Relaxed point defects in Sc6Pd7Al16 (Fm-3m)

Each is one defect in a periodic cell, named by the atoms that it adds and removes. Nearby atoms may have rearranged, and its site needn't be the most stable one. Unless it was free, the lattice is the bulk crystal's, which may come from another functional.

One Sc vacancy (Al32Pd14Sc11, net moment 4.2 μB), relaxed in r2SCAN:
57
Lattice="6.2042 0 6.2042 0 -6.2042 -6.2042 18.6125 18.6125 12.4083" pbc="T T T"
Al 1.517 -4.756 -4.738
Al 2.055 -4.102 -2.102
Al 4.099 -2.058 -2.053
Al 4.704 -4.701 -1.503
Al 1.517 -1.466 -1.448
Sc 6.25 -2.48 0.002
Pd 9.298 3.1 0.005
Al 8.282 -2.085 2.085
Al 4.099 2.053 2.058
Al 8.269 2.07 2.089
Al 10.336 4.126 2.078
Sc 12.403 6.207 2.38
Sc 6.25 -0.002 2.48
Pd 6.175 -3.059 3.059
Pd 9.332 0.001 3.088
Pd 6.178 3.096 3.108
Pd 12.397 3.081 3.124
Pd 9.298 6.199 3.104
Al 10.315 2.055 4.15
Al 8.269 4.116 4.134
Al 10.926 4.705 4.705
Al 13.902 4.722 4.71
Al 10.918 7.695 4.713
Al 13.894 7.693 4.716
Al 7.741 1.454 4.75
Sc 12.45 2.431 6.214
Pd 9.332 3.116 6.203
Sc 8.597 6.205 6.203
Pd 12.397 6.194 6.215
Sc 16.249 6.207 6.202
Pd 15.497 9.31 6.205
Sc 12.403 10.028 6.201
Al 10.924 4.694 7.714
Al 13.922 4.72 7.688
Al 10.926 7.703 7.703
Al 13.902 7.698 7.686
Al 17.106 10.916 7.696
Al 16.536 8.277 8.275
Al 14.468 10.335 8.278
Pd 18.602 9.308 9.304
Pd 15.497 12.407 9.303
Pd 21.721 12.414 9.329
Sc 12.45 6.194 9.977
Sc 18.606 12.417 9.988
Al 14.48 8.273 10.339
Al 16.536 10.338 10.336
Al 20.673 10.332 10.324
Al 16.53 14.484 10.333
Sc 21.003 12.411 12.406
Pd 24.785 12.415 12.402
Sc 18.606 14.828 12.4
Pd 21.721 15.487 12.402
Al 23.312 13.909 13.906
Al 20.103 17.144 13.877
Al 20.673 14.493 14.485
Al 22.691 16.564 14.457
Al 23.312 17.115 17.112

One Pd vacancy (Al32Pd13Sc12, net moment 5.8 μB), relaxed in r2SCAN:
57
Lattice="6.2042 0 6.2042 0 -6.2042 -6.2042 18.6125 18.6125 12.4083" pbc="T T T"
Al 1.435 -4.769 -4.766
Pd 0 -3.102 -3.102
Al 2.09 -4.114 -2.09
Al 4.117 -2.087 -2.077
Al 4.766 -4.769 -1.435
Al 1.435 -1.438 -1.435
Pd 3.102 -3.102 0
Sc 6.198 -2.393 0.006
Sc 3.811 -0.006 0.006
Al 8.282 -2.087 2.087
Al 4.117 2.077 2.087
Al 8.277 2.072 2.085
Al 10.333 4.129 2.075
Sc 6.198 -0.006 2.393
Sc 12.413 6.209 2.383
Pd 3.102 0 3.102
Pd 9.291 -0.006 3.117
Pd 6.198 3.087 3.117
Pd 9.306 6.204 3.102
Al 10.323 2.072 4.132
Al 8.277 4.119 4.132
Al 10.916 4.712 4.708
Al 13.901 4.708 4.712
Al 10.912 7.696 4.712
Al 13.905 7.701 4.708
Al 7.641 1.437 4.768
Sc 12.403 2.383 6.209
Pd 9.291 3.087 6.21
Sc 8.587 6.199 6.209
Pd 12.408 6.204 6.204
Sc 16.23 6.209 6.199
Pd 9.306 9.306 6.204
Pd 15.525 9.321 6.198
Sc 12.413 10.025 6.199
Al 17.176 10.972 7.641
Al 10.912 4.708 7.701
Al 13.904 4.712 7.696
Al 10.916 7.7 7.696
Al 13.901 7.696 7.7
Al 16.54 8.289 8.277
Al 14.494 10.336 8.277
Pd 12.408 9.306 9.306
Pd 18.618 9.321 9.291
Pd 15.525 12.414 9.291
Sc 12.403 6.199 10.025
Sc 18.618 12.414 10.015
Al 14.483 8.279 10.333
Al 16.54 10.336 10.323
Al 20.7 10.331 10.321
Al 16.535 14.495 10.321
Sc 21.005 12.414 12.402
Sc 18.618 14.801 12.402
Al 23.382 13.846 13.843
Al 20.051 17.178 13.843
Al 20.7 14.495 14.486
Al 22.726 16.522 14.499
Al 23.382 17.178 17.174

One Al vacancy (Al31Pd14Sc12, net moment 4.8 μB), relaxed in r2SCAN:
57
Lattice="6.2042 0 6.2042 0 -6.2042 -6.2042 18.6125 18.6125 12.4083" pbc="T T T"
Al 2.081 -4.123 -2.173
Al 4.136 -2.069 -2.058
Al 4.731 -4.703 -1.477
Al 1.502 -1.473 -1.477
Pd 3.089 -3.115 -0.024
Sc 6.232 -2.475 0.029
Sc 3.729 0.028 0.029
Pd 9.301 3.097 0.001
Al 8.281 -2.157 2.076
Al 4.048 2.077 2.076
Al 8.267 2.062 2.088
Al 10.337 4.133 2.062
Sc 6.192 -0.012 2.421
Sc 12.408 6.204 2.368
Pd 9.304 -0.017 3.091
Pd 6.187 3.1 3.091
Al 10.33 2.062 4.128
Al 8.266 4.126 4.128
Al 10.94 4.736 4.68
Al 13.894 4.709 4.71
Al 10.913 7.69 4.71
Al 13.901 7.697 4.705
Al 7.705 1.501 4.757
Sc 12.387 2.392 6.212
Pd 9.405 3.201 6.165
Sc 8.596 6.183 6.212
Pd 12.418 6.214 6.201
Sc 16.227 6.206 6.198
Pd 15.501 9.297 6.203
Sc 12.41 10.022 6.198
Pd 18.612 12.408 6.21
Al 10.922 4.718 7.713
Al 13.898 4.713 7.692
Al 10.917 7.694 7.692
Al 13.898 7.694 7.696
Al 17.132 10.928 7.689
Al 16.543 8.279 8.267
Al 14.483 10.339 8.267
Pd 15.507 6.207 9.296
Pd 12.411 9.303 9.296
Pd 18.612 9.289 9.299
Pd 15.493 12.407 9.299
Sc 18.633 12.429 9.94
Sc 12.413 6.208 10.03
Al 14.474 8.27 10.343
Al 16.542 10.338 10.323
Al 20.677 10.335 10.332
Al 16.539 14.473 10.332
Sc 21.011 12.42 12.383
Sc 18.624 14.806 12.383
Al 23.369 13.904 13.908
Al 20.108 17.165 13.908
Al 20.703 14.498 14.474
Al 22.725 16.521 14.476
Pd 24.779 15.61 15.601
Pd 21.814 18.574 15.601
Al 23.329 17.124 17.185
